Relaxed surfaces of MoNi2 (Immm)

Miller indices refer to the conventional cell with roughly a = 2.6 Å, b = 3.6 Å, c = 7.6 Å. A slab's termination, or an adsorbate's site, needn't be the most stable one. Unless it was free, the lattice is the bulk crystal's, which may come from another functional.

A (013) slab (5 Mo and 10 Ni atoms), relaxed in RPBE:
15
Lattice="2.6358 0 0 1.3179 6.768 0 0 0 23.0878" pbc="T T F"
Ni 1.318 0.77 7.328
Ni 1.318 5.329 7.298
Mo 2.636 3.063 7.405
Ni 2.636 1.546 9.401
Mo 2.636 6.045 9.387
Ni 1.318 3.777 9.483
Ni 2.636 0.038 11.537
Mo 1.318 2.311 11.544
Ni 2.636 4.584 11.551
Ni 1.318 0.845 13.604
Ni 2.636 3.077 13.687
Mo 1.318 5.345 13.701
Mo 2.636 1.56 15.683
Ni 1.318 3.853 15.76
Ni 2.636 6.062 15.79

A (013) slab with H added as an adsorbate (1 H, 15 Mo and 30 Ni atoms), relaxed in RPBE with the first 27 atoms held:
46
Lattice="3.9537 6.768 0 -3.9537 6.768 0 0 0 23.0878" pbc="T T F"
Ni -1.318 5.329 6.048
Ni 1.318 5.329 6.048
Ni 0 12.097 6.048
Ni -2.636 7.538 6.078
Ni 0 7.538 6.078
Ni 2.636 7.538 6.078
Mo 0 3.063 6.155
Mo -1.318 9.831 6.155
Mo 1.318 9.831 6.155
Mo -2.636 6.045 8.137
Mo 0 6.045 8.137
Mo 2.636 6.045 8.137
Ni 0 1.546 8.151
Ni -1.318 3.777 8.233
Ni 1.318 3.777 8.233
Ni -1.318 8.314 8.151
Ni 1.318 8.314 8.151
Ni 0 10.545 8.233
Ni 0 0.038 10.287
Mo -1.318 2.311 10.294
Mo 1.318 2.311 10.294
Ni -2.636 4.584 10.301
Ni 0 4.584 10.301
Ni 2.636 4.584 10.301
Ni -1.318 6.806 10.287
Ni 1.318 6.806 10.287
Mo 0 9.079 10.294
Ni 0.004 3.088 12.425
Mo 1.331 5.342 12.448
Ni -2.636 7.611 12.36
Ni 0 7.611 12.36
Ni 2.636 7.622 12.376
Ni -1.318 9.831 12.434
Ni 1.314 9.856 12.425
Mo -0.013 12.11 12.448
Mo -1.318 5.347 12.454
Mo 0.021 1.596 14.447
Mo 1.297 8.364 14.447
Ni -1.318 3.878 14.509
Ni 1.319 3.851 14.489
Ni -2.63 6.071 14.525
Ni -0.006 6.071 14.525
Mo -1.318 8.317 14.454
Ni -0.001 10.62 14.489
Ni 2.636 6.101 14.554
H 2.636 7.541 15.635

A (013) slab with H added as an adsorbate (1 H, 15 Mo and 30 Ni atoms), relaxed in RPBE with the first 27 atoms held:
46
Lattice="3.9537 6.768 0 -3.9537 6.768 0 0 0 23.0878" pbc="T T F"
Ni -1.318 5.329 6.048
Ni 1.318 5.329 6.048
Ni 0 12.097 6.048
Ni -2.636 7.538 6.078
Ni 0 7.538 6.078
Ni 2.636 7.538 6.078
Mo 0 3.063 6.155
Mo -1.318 9.831 6.155
Mo 1.318 9.831 6.155
Mo -2.636 6.045 8.137
Mo 0 6.045 8.137
Mo 2.636 6.045 8.137
Ni 0 1.546 8.151
Ni -1.318 3.777 8.233
Ni 1.318 3.777 8.233
Ni -1.318 8.314 8.151
Ni 1.318 8.314 8.151
Ni 0 10.545 8.233
Ni 0 0.038 10.287
Mo -1.318 2.311 10.294
Mo 1.318 2.311 10.294
Ni -2.636 4.584 10.301
Ni 0 4.584 10.301
Ni 2.636 4.584 10.301
Ni -1.318 6.806 10.287
Ni 1.318 6.806 10.287
Mo 0 9.079 10.294
Ni -0.001 3.068 12.445
Mo -1.321 5.348 12.448
Ni -2.636 7.616 12.367
Ni 0.007 7.611 12.35
Ni 2.629 7.611 12.35
Ni -1.317 9.837 12.445
Ni 1.318 9.844 12.425
Mo 0.003 12.116 12.448
Mo 1.318 5.344 12.462
Mo 1.318 8.349 14.435
Mo -0.007 1.549 14.454
Ni -1.333 3.863 14.492
Ni 1.318 3.86 14.521
Ni -2.636 6.056 14.541
Ni -0.006 6.084 14.523
Ni 2.642 6.084 14.523
Mo -1.311 8.317 14.454
Ni 0.015 10.631 14.492
H 1.318 2.447 15.609

A (013) slab with H added as an adsorbate (1 H, 15 Mo and 30 Ni atoms), relaxed in RPBE with the first 27 atoms held:
46
Lattice="3.9537 6.768 0 -3.9537 6.768 0 0 0 23.0878" pbc="T T F"
Ni -1.318 5.329 6.048
Ni 1.318 5.329 6.048
Ni 0 12.097 6.048
Ni -2.636 7.538 6.078
Ni 0 7.538 6.078
Ni 2.636 7.538 6.078
Mo 0 3.063 6.155
Mo -1.318 9.831 6.155
Mo 1.318 9.831 6.155
Mo -2.636 6.045 8.137
Mo 0 6.045 8.137
Mo 2.636 6.045 8.137
Ni 0 1.546 8.151
Ni -1.318 3.777 8.233
Ni 1.318 3.777 8.233
Ni -1.318 8.314 8.151
Ni 1.318 8.314 8.151
Ni 0 10.545 8.233
Ni 0 0.038 10.287
Mo -1.318 2.311 10.294
Mo 1.318 2.311 10.294
Ni -2.636 4.584 10.301
Ni 0 4.584 10.301
Ni 2.636 4.584 10.301
Ni -1.318 6.806 10.287
Ni 1.318 6.806 10.287
Mo 0 9.079 10.294
Ni 0.005 3.077 12.439
Ni -2.644 7.61 12.351
Ni 0.008 7.61 12.351
Ni 2.636 7.615 12.356
Ni -1.318 9.833 12.436
Ni 1.313 9.845 12.439
Mo 1.315 5.346 12.452
Mo -1.318 5.35 12.45
Mo 0.003 12.114 12.452
Mo -0.013 1.557 14.439
Mo -1.318 8.3 14.443
Mo 1.331 8.325 14.439
Ni -1.318 3.841 14.491
Ni 1.32 3.839 14.532
Ni -2.633 6.051 14.534
Ni -0.003 6.051 14.534
Ni 2.636 6.088 14.516
Ni -0.002 10.607 14.532
H -1.318 9.889 15.502

A (013) slab with S added as an adsorbate (15 Mo, 30 Ni and 1 S atoms), relaxed in RPBE with the first 27 atoms held:
46
Lattice="3.9537 6.768 0 -3.9537 6.768 0 0 0 23.0878" pbc="T T F"
Ni -1.318 5.329 6.048
Ni 1.318 5.329 6.048
Ni 0 12.097 6.048
Ni -2.636 7.538 6.078
Ni 0 7.538 6.078
Ni 2.636 7.538 6.078
Mo 0 3.063 6.155
Mo -1.318 9.831 6.155
Mo 1.318 9.831 6.155
Mo -2.636 6.045 8.137
Mo 0 6.045 8.137
Mo 2.636 6.045 8.137
Ni 0 1.546 8.151
Ni -1.318 3.777 8.233
Ni 1.318 3.777 8.233
Ni -1.318 8.314 8.151
Ni 1.318 8.314 8.151
Ni 0 10.545 8.233
Ni 0 0.038 10.287
Mo -1.318 2.311 10.294
Mo 1.318 2.311 10.294
Ni -2.636 4.584 10.301
Ni 0 4.584 10.301
Ni 2.636 4.584 10.301
Ni -1.318 6.806 10.287
Ni 1.318 6.806 10.287
Mo 0 9.079 10.294
Ni 0.01 7.619 12.344
Ni 2.626 7.619 12.344
Mo -1.318 5.349 12.432
Mo 1.318 5.354 12.448
Ni -2.636 7.63 12.389
Ni 1.318 9.844 12.413
Mo 0.001 12.117 12.432
Ni 0.002 3.068 12.462
Ni -1.319 9.836 12.461
Mo 1.319 8.351 14.426
Mo -0.025 1.552 14.523
Ni -1.349 3.886 14.474
Ni 1.318 3.867 14.52
Ni -2.636 6.056 14.503
Ni -0.008 6.09 14.507
Ni 2.644 6.09 14.507
Mo -1.292 8.32 14.522
Ni 0.032 10.654 14.475
S 1.319 2.431 16.288

A (013) slab with S added as an adsorbate (15 Mo, 30 Ni and 1 S atoms), relaxed in RPBE with the first 27 atoms held:
46
Lattice="3.9537 6.768 0 -3.9537 6.768 0 0 0 23.0878" pbc="T T F"
Ni -1.318 5.329 6.048
Ni 1.318 5.329 6.048
Ni 0 12.097 6.048
Ni -2.636 7.538 6.078
Ni 0 7.538 6.078
Ni 2.636 7.538 6.078
Mo 0 3.063 6.155
Mo -1.318 9.831 6.155
Mo 1.318 9.831 6.155
Mo -2.636 6.045 8.137
Mo 0 6.045 8.137
Mo 2.636 6.045 8.137
Ni 0 1.546 8.151
Ni -1.318 3.777 8.233
Ni 1.318 3.777 8.233
Ni -1.318 8.314 8.151
Ni 1.318 8.314 8.151
Ni 0 10.545 8.233
Ni 0 0.038 10.287
Mo -1.318 2.311 10.294
Mo 1.318 2.311 10.294
Ni -2.636 4.584 10.301
Ni 0 4.584 10.301
Ni 2.636 4.584 10.301
Ni -1.318 6.806 10.287
Ni 1.318 6.806 10.287
Mo 0 9.079 10.294
Ni -0.003 3.083 12.423
Ni -2.636 7.632 12.413
Ni 0 7.595 12.351
Ni 2.636 7.595 12.351
Ni 1.318 9.817 12.424
Ni -1.315 9.851 12.423
Mo -1.343 5.348 12.455
Mo 1.318 5.337 12.457
Mo 0.025 12.116 12.455
Mo 1.318 8.304 14.446
Mo -0.07 1.585 14.496
Ni -1.334 3.83 14.487
Ni 1.318 3.873 14.485
Ni 0.016 6.04 14.513
Ni 2.62 6.04 14.513
Mo -1.248 8.353 14.496
Ni 0.016 10.598 14.487
Ni -2.636 6.037 14.601
S -2.636 7.58 16.265
